Relaxed structures from a DFT study of the ligand transfer F* + SiCl4 → Cl* + SiFCl3, which hands Cl to a top La atom (originally bonded to 9 F; already with 1 Cl in place of as many F) on LaF3(0001)

They can include metastable forms and reference structures, such as a clean host or a free molecule. Learned potentials proposed many of the starting structures, and made any amorphous part.

A slab (ClF80La27), relaxed in r2SCAN+rVV10 with the first 24 atoms held:
108
Lattice="12.3864 0 0 6.1932 10.727 0 0 0 27.5" pbc="T T F"
F 9.851 0.834 6.003
F 6.738 0.966 6.004
F 1.99 1.778 6.003
F 3.66 4.408 6.004
F 12.938 4.535 6
F 8.18 5.353 6.004
F 9.845 7.982 6
F 6.738 8.114 6.003
F 14.376 8.937 6
F 10.323 3.577 6.57
F 16.513 7.152 6.57
F 10.322 10.725 6.57
F 0 0 7.025
F 6.193 3.575 7.03
F 12.386 7.151 7.018
La 8.314 2.275 7.205
La 4.007 2.389 7.205
La 12.455 2.486 7.204
La 14.505 5.848 7.205
La 10.198 5.968 7.205
La 6.259 6.062 7.205
La 8.312 9.424 7.204
La 16.392 9.543 7.204
La 12.455 9.638 7.205
F 2.06 3.569 8.008
F 8.255 7.159 8.009
F 14.457 10.725 8.003
F 2.276 0.892 8.408
F 5.844 1.171 8.423
F 10.47 1.521 8.412
F 8.451 4.47 8.407
F 12.023 4.728 8.419
F 4.285 5.082 8.398
F 14.66 8.054 8.411
F 5.834 8.313 8.415
F 10.472 8.67 8.419
F 8.147 2.115 9.616
F 12.65 2.345 9.611
F 3.958 2.61 9.607
F 14.33 5.692 9.584
F 6.47 5.986 9.606
F 10.14 6.193 9.597
F 8.103 9.319 9.629
F 12.691 9.576 9.604
F 16.392 9.786 9.619
F 10.311 3.59 10.413
F 16.504 7.138 10.384
F 10.349 10.722 10.398
F 6.187 3.571 10.741
F 12.384 7.157 10.723
La 2.118 1.196 10.833
La 10.291 1.23 10.844
La 12.391 4.73 10.842
La 4.083 4.776 10.807
La 8.281 4.795 10.826
La 6.174 8.287 10.844
La 10.286 8.357 10.84
La 14.483 8.366 10.828
La 6.215 1.149 10.861
F 6.195 10.716 10.966
F 14.431 3.553 11.23
F 8.249 7.178 11.256
F 14.475 10.717 11.308
F 14.527 6.199 12.028
F 4.289 2.12 12.087
F 12.072 2.448 12.075
F 8.348 2.628 12.089
F 10.504 5.772 12.056
F 5.895 5.93 12.076
F 16.617 9.212 12.081
F 12.122 9.497 12.064
F 8.51 9.803 12.113
F 3.683 4.435 13.155
F 8.179 5.292 13.172
F 10.19 0.891 13.278
F 6.618 1.007 13.296
F 1.892 1.531 13.269
F 12.686 4.753 13.296
F 10.191 8.094 13.301
F 6.556 8.345 13.282
F 14.293 8.532 13.285
F 10.227 3.582 13.687
F 4.18 7.056 13.695
F 4.213 0.096 13.819
F 6.174 3.574 14.152
La 14.57 5.961 14.435
La 8.315 2.313 14.511
La 3.983 2.433 14.485
La 12.233 2.472 14.474
La 10.243 5.853 14.459
La 6.238 6.013 14.493
La 16.529 9.345 14.471
La 8.431 9.609 14.504
La 12.352 9.561 14.46
F 12.385 7.117 14.715
F 6.201 10.712 14.741
F 14.532 10.591 15.039
F 14.329 3.606 15.135
F 8.308 7.226 15.125
F 4.278 5.025 15.535
F 8.404 4.495 15.553
F 2.523 0.906 15.694
F 10.334 1.802 15.712
F 11.682 4.486 15.707
F 15.006 7.892 15.699
F 5.654 8.011 15.712
F 10.437 8.981 15.715
Cl 5.979 1.293 16.284

A slab (Cl5F80La27Si), relaxed in r2SCAN+rVV10 with the first 24 atoms held:
113
Lattice="12.3864 0 0 6.1932 10.727 0 0 0 27.5" pbc="T T F"
F 9.851 0.834 6.003
F 6.738 0.966 6.004
F 1.99 1.778 6.003
F 3.66 4.408 6.004
F 12.938 4.535 6
F 8.18 5.353 6.004
F 9.845 7.982 6
F 6.738 8.114 6.003
F 14.376 8.937 6
F 10.323 3.577 6.57
F 16.513 7.152 6.57
F 10.322 10.725 6.57
F 0 0 7.025
F 6.193 3.575 7.03
F 12.386 7.151 7.018
La 8.314 2.275 7.205
La 4.007 2.389 7.205
La 12.455 2.486 7.204
La 14.505 5.848 7.205
La 10.198 5.968 7.205
La 6.259 6.062 7.205
La 8.312 9.424 7.204
La 16.392 9.543 7.204
La 12.455 9.638 7.205
F 14.446 3.57 8.009
F 8.255 7.159 8.01
F 14.458 10.724 8.004
F 2.276 0.893 8.408
F 5.845 1.171 8.423
F 10.469 1.521 8.411
F 8.452 4.471 8.409
F 12.023 4.726 8.421
F 4.284 5.082 8.399
F 14.66 8.054 8.41
F 5.835 8.313 8.415
F 10.47 8.671 8.42
F 8.146 2.114 9.616
F 12.649 2.34 9.612
F 3.961 2.611 9.608
F 14.324 5.695 9.586
F 6.472 5.984 9.606
F 10.144 6.197 9.597
F 8.099 9.321 9.631
F 12.691 9.572 9.604
F 16.395 9.788 9.619
F 10.311 3.59 10.409
F 16.503 7.137 10.375
F 10.348 10.723 10.392
F 12.384 7.158 10.747
La 2.117 1.193 10.835
La 10.291 1.232 10.841
F 6.188 3.571 10.756
La 12.389 4.73 10.844
La 4.081 4.776 10.809
La 8.283 4.797 10.831
La 6.172 8.285 10.844
La 10.283 8.358 10.843
La 14.483 8.363 10.826
La 6.214 1.149 10.86
F 6.194 10.715 10.981
F 14.431 3.552 11.236
F 8.248 7.179 11.261
F 14.475 10.716 11.311
F 14.538 6.191 12.026
F 4.282 2.118 12.087
F 12.077 2.454 12.074
F 8.355 2.622 12.086
F 10.492 5.765 12.053
F 5.893 5.938 12.073
F 16.606 9.206 12.077
F 12.118 9.51 12.061
F 8.52 9.799 12.113
F 3.699 4.439 13.163
F 8.171 5.282 13.181
F 10.202 0.89 13.274
F 6.605 1.019 13.297
F 1.889 1.519 13.275
F 12.679 4.768 13.3
F 10.206 8.091 13.311
F 6.551 8.356 13.28
F 14.28 8.515 13.284
F 10.237 3.575 13.681
F 4.176 7.058 13.692
F 4.207 0.099 13.822
F 6.174 3.579 14.176
La 14.567 5.967 14.433
La 8.32 2.31 14.504
La 3.986 2.43 14.486
La 12.235 2.466 14.472
La 10.249 5.842 14.466
La 6.226 6.017 14.495
La 16.526 9.351 14.463
La 8.427 9.611 14.512
La 12.346 9.559 14.454
F 12.384 7.115 14.748
F 6.202 10.715 14.757
F 14.526 10.59 15.029
F 14.333 3.606 15.126
F 8.299 7.22 15.117
F 8.442 4.464 15.552
F 4.271 5.034 15.552
F 2.525 0.91 15.71
F 10.335 1.792 15.711
F 11.697 4.469 15.715
F 15.01 7.895 15.701
F 5.637 8.034 15.698
F 10.447 9.002 15.715
Cl 5.979 1.294 16.293
Cl 10.03 6.43 17.778
Cl 7.989 9.094 17.812
Cl 6.725 5.996 17.868
Si 8.266 7.184 18.443
Cl 8.322 7.204 20.46

A slab (Cl5F80La27Si), relaxed in r2SCAN+rVV10 with the first 24 atoms held:
113
Lattice="12.3864 0 0 6.1932 10.727 0 0 0 27.5" pbc="T T F"
F 9.851 0.834 6.003
F 6.738 0.966 6.004
F 1.99 1.778 6.003
F 3.66 4.408 6.004
F 12.938 4.535 6
F 8.18 5.353 6.004
F 9.845 7.982 6
F 6.738 8.114 6.003
F 14.376 8.937 6
F 10.323 3.577 6.57
F 16.513 7.152 6.57
F 10.322 10.725 6.57
F 0 0 7.025
F 6.193 3.575 7.03
F 12.386 7.151 7.018
La 8.314 2.275 7.205
La 4.007 2.389 7.205
La 12.455 2.486 7.204
La 14.505 5.848 7.205
La 10.198 5.968 7.205
La 6.259 6.062 7.205
La 8.312 9.424 7.204
La 16.392 9.543 7.204
La 12.455 9.638 7.205
F 14.446 3.569 8.009
F 8.255 7.159 8.011
F 14.458 10.724 8.005
F 2.277 0.893 8.407
F 5.844 1.169 8.422
F 10.469 1.521 8.412
F 8.452 4.472 8.406
F 12.023 4.725 8.42
F 4.283 5.082 8.397
F 14.662 8.055 8.412
F 5.835 8.312 8.414
F 10.47 8.672 8.419
F 8.145 2.116 9.615
F 12.65 2.339 9.613
F 3.96 2.612 9.607
F 14.323 5.695 9.583
F 6.469 5.984 9.605
F 10.146 6.198 9.595
F 8.099 9.322 9.631
F 12.689 9.568 9.604
F 16.4 9.787 9.622
F 10.31 3.59 10.405
F 16.504 7.138 10.376
F 10.349 10.724 10.393
La 2.12 1.197 10.836
La 10.294 1.233 10.846
F 6.188 3.571 10.751
La 12.389 4.729 10.844
La 4.082 4.777 10.806
La 8.282 4.796 10.825
F 12.384 7.157 10.753
La 6.171 8.287 10.842
La 10.285 8.359 10.84
La 14.485 8.364 10.829
La 6.215 1.149 10.861
F 6.196 10.716 10.987
F 14.431 3.556 11.237
F 8.249 7.18 11.257
F 14.476 10.716 11.307
F 10.484 5.765 12.049
F 14.542 6.191 12.022
F 4.285 2.12 12.088
F 12.069 2.463 12.078
F 8.354 2.623 12.087
F 5.898 5.937 12.074
F 16.607 9.202 12.085
F 12.12 9.512 12.062
F 8.523 9.795 12.115
F 3.708 4.446 13.158
F 8.174 5.277 13.174
F 10.198 0.885 13.274
F 6.609 1.015 13.294
F 1.884 1.525 13.259
F 12.656 4.792 13.3
F 10.216 8.096 13.311
F 6.561 8.346 13.278
F 14.276 8.503 13.29
F 10.229 3.569 13.692
F 4.188 7.063 13.696
F 4.204 0.102 13.827
F 6.174 3.575 14.173
La 14.569 5.977 14.426
La 8.312 2.309 14.508
La 3.985 2.444 14.489
La 12.235 2.461 14.487
La 10.253 5.838 14.454
La 6.24 6.016 14.491
La 16.533 9.347 14.475
La 8.426 9.603 14.501
La 12.338 9.559 14.457
F 6.202 10.703 14.734
F 12.382 7.121 14.762
F 14.526 10.579 15.019
F 14.32 3.623 15.079
F 8.317 7.221 15.115
F 4.277 5.037 15.543
F 8.414 4.49 15.557
F 2.502 0.932 15.673
F 10.313 1.776 15.711
F 11.672 4.469 15.719
F 15.031 7.887 15.711
F 5.674 8.018 15.712
F 10.421 9.003 15.731
Cl 5.989 1.27 16.282
Cl 12.621 1.76 17.761
Cl 3.28 3.114 17.931
Cl 9.055 10.57 18.527
Si 2.054 1.684 18.683
Cl 1.746 2.099 20.638

A slab (Cl5F80La27Si), relaxed in r2SCAN+rVV10 with the first 24 atoms held:
113
Lattice="12.3864 0 0 6.1932 10.727 0 0 0 27.5" pbc="T T F"
F 9.851 0.834 6.003
F 6.738 0.966 6.004
F 1.99 1.778 6.003
F 3.66 4.408 6.004
F 12.938 4.535 6
F 8.18 5.353 6.004
F 9.845 7.982 6
F 6.738 8.114 6.003
F 14.376 8.937 6
F 10.323 3.577 6.57
F 16.513 7.152 6.57
F 10.322 10.725 6.57
F 0 0 7.025
F 6.193 3.575 7.03
F 12.386 7.151 7.018
La 8.314 2.275 7.205
La 4.007 2.389 7.205
La 12.455 2.486 7.204
La 14.505 5.848 7.205
La 10.198 5.968 7.205
La 6.259 6.062 7.205
La 8.312 9.424 7.204
La 16.392 9.543 7.204
La 12.455 9.638 7.205
F 14.446 3.57 8.008
F 8.254 7.159 8.009
F 14.458 10.725 8.003
F 2.276 0.892 8.406
F 5.845 1.173 8.423
F 10.468 1.522 8.411
F 8.45 4.47 8.409
F 12.022 4.728 8.419
F 4.286 5.082 8.4
F 14.659 8.053 8.412
F 5.832 8.313 8.416
F 10.472 8.671 8.421
F 8.148 2.114 9.619
F 12.65 2.343 9.609
F 3.958 2.609 9.606
F 14.331 5.69 9.587
F 6.471 5.987 9.608
F 10.137 6.194 9.597
F 8.101 9.32 9.627
F 12.693 9.581 9.604
F 16.391 9.786 9.621
F 10.31 3.592 10.414
F 16.503 7.137 10.386
F 10.349 10.722 10.4
F 6.187 3.573 10.743
F 12.383 7.159 10.714
La 2.116 1.193 10.828
La 10.288 1.23 10.842
La 12.392 4.734 10.843
La 4.079 4.775 10.811
La 8.28 4.797 10.829
La 6.171 8.287 10.844
La 10.283 8.354 10.842
La 14.481 8.365 10.831
La 6.214 1.15 10.86
F 6.192 10.716 10.967
F 14.429 3.549 11.235
F 8.246 7.178 11.26
F 14.474 10.719 11.312
F 14.521 6.202 12.033
F 4.287 2.128 12.083
F 12.068 2.447 12.068
F 8.35 2.629 12.091
F 10.503 5.779 12.057
F 5.892 5.932 12.08
F 16.615 9.211 12.082
F 12.122 9.496 12.064
F 8.504 9.793 12.104
F 3.688 4.44 13.162
F 8.175 5.296 13.18
F 10.202 0.895 13.284
F 6.614 1.013 13.298
F 1.883 1.5 13.264
F 12.689 4.747 13.285
F 10.187 8.1 13.308
F 6.546 8.346 13.289
F 14.293 8.544 13.284
F 10.225 3.587 13.693
F 4.168 7.049 13.703
F 4.212 0.101 13.803
F 6.177 3.576 14.161
La 8.315 2.318 14.513
La 3.986 2.431 14.481
La 12.231 2.456 14.459
La 10.237 5.859 14.468
La 6.229 6.016 14.496
La 14.554 5.953 14.451
La 16.52 9.339 14.469
La 8.427 9.619 14.494
La 12.35 9.566 14.457
F 12.377 7.123 14.702
F 6.193 10.705 14.762
F 14.532 10.6 15.04
F 14.329 3.581 15.108
F 8.302 7.235 15.133
F 4.272 5.016 15.55
F 8.409 4.494 15.566
F 2.526 0.908 15.694
F 10.33 1.818 15.724
F 11.723 4.48 15.679
F 14.996 7.904 15.694
F 5.634 8 15.722
F 10.424 9.02 15.716
Cl 5.977 1.292 16.288
Cl 10.73 6.64 17.712
Cl 13.902 5.583 17.773
Cl 11.432 3.467 18.562
Si 12.056 5.379 18.611
Cl 12.214 5.971 20.537

A slab (Cl2F79La27), relaxed in r2SCAN+rVV10 with the first 24 atoms held:
108
Lattice="12.3864 0 0 6.1932 10.727 0 0 0 27.5" pbc="T T F"
F 9.851 0.834 6.003
F 6.738 0.966 6.004
F 1.99 1.778 6.003
F 3.66 4.408 6.004
F 12.938 4.535 6
F 8.18 5.353 6.004
F 9.845 7.982 6
F 6.738 8.114 6.003
F 14.376 8.937 6
F 10.323 3.577 6.57
F 16.513 7.152 6.57
F 10.322 10.725 6.57
F 0 0 7.025
F 6.193 3.575 7.03
F 12.386 7.151 7.018
La 8.314 2.275 7.205
La 4.007 2.389 7.205
La 12.455 2.486 7.204
La 14.505 5.848 7.205
La 10.198 5.968 7.205
La 6.259 6.062 7.205
La 8.312 9.424 7.204
La 16.392 9.543 7.204
La 12.455 9.638 7.205
F 2.067 3.575 8.044
F 8.255 7.153 8.036
F 14.453 10.724 8.037
F 2.296 0.927 8.414
F 5.855 1.115 8.413
F 10.431 1.527 8.4
F 8.5 4.492 8.411
F 12.036 4.696 8.401
F 4.245 5.103 8.379
F 14.671 8.088 8.389
F 5.85 8.28 8.401
F 10.439 8.676 8.401
F 8.058 2.213 9.619
F 12.612 2.264 9.603
F 4.128 2.641 9.604
F 14.243 5.818 9.586
F 6.441 5.853 9.595
F 10.265 6.216 9.599
F 8.057 9.367 9.62
F 12.619 9.446 9.636
F 16.482 9.794 9.616
F 4.121 0.012 10.312
F 4.132 7.153 10.279
F 10.329 3.567 10.354
La 10.311 1.228 10.833
La 12.37 4.738 10.826
La 4.133 4.807 10.784
La 8.298 4.754 10.845
La 6.158 8.318 10.824
La 14.49 8.309 10.811
La 10.318 8.388 10.827
La 2.089 1.181 10.856
La 6.157 1.172 10.862
F 12.372 7.155 11.005
F 2.085 3.575 11.107
F 6.205 3.578 11.067
F 6.199 10.708 11.079
F 8.256 7.162 11.207
F 14.441 10.706 11.198
F 14.781 6.027 12.044
F 5.934 6.19 12.032
F 4.034 2.032 12.098
F 8.556 2.487 12.1
F 12.231 2.6 12.083
F 10.253 5.626 12.053
F 16.452 9.145 12.093
F 8.634 9.67 12.1
F 12.021 9.816 12.145
F 4.451 4.462 13.144
F 13.869 8.177 13.149
F 10.672 0.803 13.166
F 12.501 5.256 13.177
F 1.709 1.075 13.315
F 6.3 1.669 13.302
F 7.968 4.846 13.294
F 10.437 8.03 13.294
F 6.425 8.528 13.283
F 10.36 3.48 13.749
F 16.408 7.163 13.774
F 4.178 0.126 14.041
F 14.432 3.605 14.241
F 14.432 10.692 14.252
La 14.403 6.046 14.45
La 6.042 6.05 14.425
La 12.313 2.271 14.504
La 8.299 2.449 14.527
La 4.219 2.498 14.479
La 10.344 5.773 14.459
La 12.303 9.434 14.528
La 16.536 9.477 14.498
La 8.384 9.561 14.482
F 8.245 7.123 14.813
F 6.24 3.737 15.068
F 6.22 10.573 15.054
F 12.294 7.096 15.162
F 3.946 5.122 15.545
F 10.217 1.431 15.585
F 12.085 4.386 15.574
F 14.71 8.287 15.561
F 8.926 4.416 15.746
F 5.569 7.946 15.731
F 10.262 8.884 15.729
Cl 6.203 1.007 16.317
Cl 2.303 1.304 16.315
